Relaxed surfaces of Ti4ZnN2 (P63/mmc)

Miller indices refer to the conventional cell with roughly a = 3.0 Å, c = 23.1 Å. A slab's termination, or an adsorbate's site, needn't be the most stable one. Unless it was free, the lattice is the bulk crystal's, which may come from another functional.

A (0001) slab (4 N, 8 Ti and 2 Zn atoms), relaxed in RPBE with the first 7 atoms held:
14
Lattice="3.039 0 0 -1.5195 2.6318 0 0 0 35.6228" pbc="T T F"
Zn 0 1.755 6.162
Ti 1.519 0.877 8.33
N 0 0 9.484
Ti 0 1.755 10.656
Ti 1.519 0.877 13.136
N 0 0 14.307
Ti 0 1.755 15.431
Zn 1.519 0.877 17.691
Ti 0 1.755 19.951
N 0 0 21.076
Ti 1.519 0.877 22.246
Ti 0 1.755 24.739
N 0 0 25.9
Ti 1.519 0.877 27.038

A (0001) slab with H added as an adsorbate (1 H, 16 N, 32 Ti and 8 Zn atoms), relaxed in RPBE with the first 28 atoms held:
57
Lattice="6.078 0 0 -3.039 5.2637 0 0 0 35.6228" pbc="T T F"
Zn 0 1.755 6.162
Zn 3.039 1.755 6.162
Zn -1.519 4.386 6.162
Zn 1.519 4.386 6.162
Ti 1.519 0.877 8.33
Ti 4.558 0.877 8.33
Ti 0 3.509 8.33
Ti 3.039 3.509 8.33
N 0 0 9.484
N 3.039 0 9.484
N -1.519 2.632 9.484
N 1.519 2.632 9.484
Ti 0 1.755 10.656
Ti 3.039 1.755 10.656
Ti -1.519 4.386 10.656
Ti 1.519 4.386 10.656
Ti 1.519 0.877 13.136
Ti 4.558 0.877 13.136
Ti 0 3.509 13.136
Ti 3.039 3.509 13.136
N 0 0 14.307
N 3.039 0 14.307
N -1.519 2.632 14.307
N 1.519 2.632 14.307
Ti 0 1.755 15.431
Ti 3.039 1.755 15.431
Ti -1.519 4.386 15.431
Ti 1.519 4.386 15.431
Zn 1.519 0.877 17.693
Zn 4.559 0.877 17.693
Zn 0 3.509 17.693
Zn 3.039 3.509 17.693
Ti 0 1.755 19.956
Ti 3.039 1.755 19.956
Ti -1.52 4.386 19.956
Ti 1.52 4.386 19.956
N 0 0 21.082
N 3.039 0 21.082
N -1.519 2.632 21.082
N 1.519 2.632 21.082
Ti 1.52 0.877 22.252
Ti 4.558 0.877 22.252
Ti 0 3.51 22.252
Ti 3.039 3.509 22.251
Ti 3.039 1.743 24.744
Ti 0 1.755 24.728
Ti -1.51 4.392 24.744
Ti 1.51 4.392 24.744
N 3.039 0 25.901
N 1.521 2.633 25.9
N 4.557 2.633 25.9
N 3.039 5.262 25.9
Ti 1.514 0.881 27.038
Ti 4.564 0.881 27.038
Ti 0 3.502 27.038
Ti 3.039 3.509 27.032
H 0 1.755 28.027

A (0001) slab with H added as an adsorbate (1 H, 16 N, 32 Ti and 8 Zn atoms), relaxed in RPBE with the first 28 atoms held:
57
Lattice="6.078 0 0 -3.039 5.2637 0 0 0 35.6228" pbc="T T F"
Zn 0 1.755 6.162
Zn 3.039 1.755 6.162
Zn -1.519 4.386 6.162
Zn 1.519 4.386 6.162
Ti 1.519 0.877 8.33
Ti 4.558 0.877 8.33
Ti 0 3.509 8.33
Ti 3.039 3.509 8.33
N 0 0 9.484
N 3.039 0 9.484
N -1.519 2.632 9.484
N 1.519 2.632 9.484
Ti 0 1.755 10.656
Ti 3.039 1.755 10.656
Ti -1.519 4.386 10.656
Ti 1.519 4.386 10.656
Ti 1.519 0.877 13.136
Ti 4.558 0.877 13.136
Ti 0 3.509 13.136
Ti 3.039 3.509 13.136
N 0 0 14.307
N 3.039 0 14.307
N -1.519 2.632 14.307
N 1.519 2.632 14.307
Ti 0 1.755 15.431
Ti 3.039 1.755 15.431
Ti -1.519 4.386 15.431
Ti 1.519 4.386 15.431
Zn 1.52 0.878 17.692
Zn 4.558 0.878 17.692
Zn 0 3.509 17.691
Zn 3.039 3.508 17.692
Ti 0 1.753 19.952
Ti 3.039 1.755 19.954
Ti -1.521 4.387 19.952
Ti 1.521 4.387 19.952
N 0 0 21.082
N 3.039 0 21.078
N -1.52 2.632 21.078
N 1.52 2.632 21.078
Ti 0 3.509 22.24
Ti 1.523 0.879 22.252
Ti 4.555 0.879 22.252
Ti 3.039 3.505 22.252
Ti 0 1.766 24.73
Ti -1.509 4.381 24.73
Ti 1.509 4.381 24.73
Ti 3.039 1.755 24.756
N 0 0 25.824
N 3.039 0.004 25.921
N 1.523 2.63 25.921
N 4.555 2.63 25.921
Ti 0 3.509 27.033
Ti 1.479 0.854 27.054
Ti 4.599 0.854 27.054
Ti 3.039 3.555 27.054
H 0 0 28.199
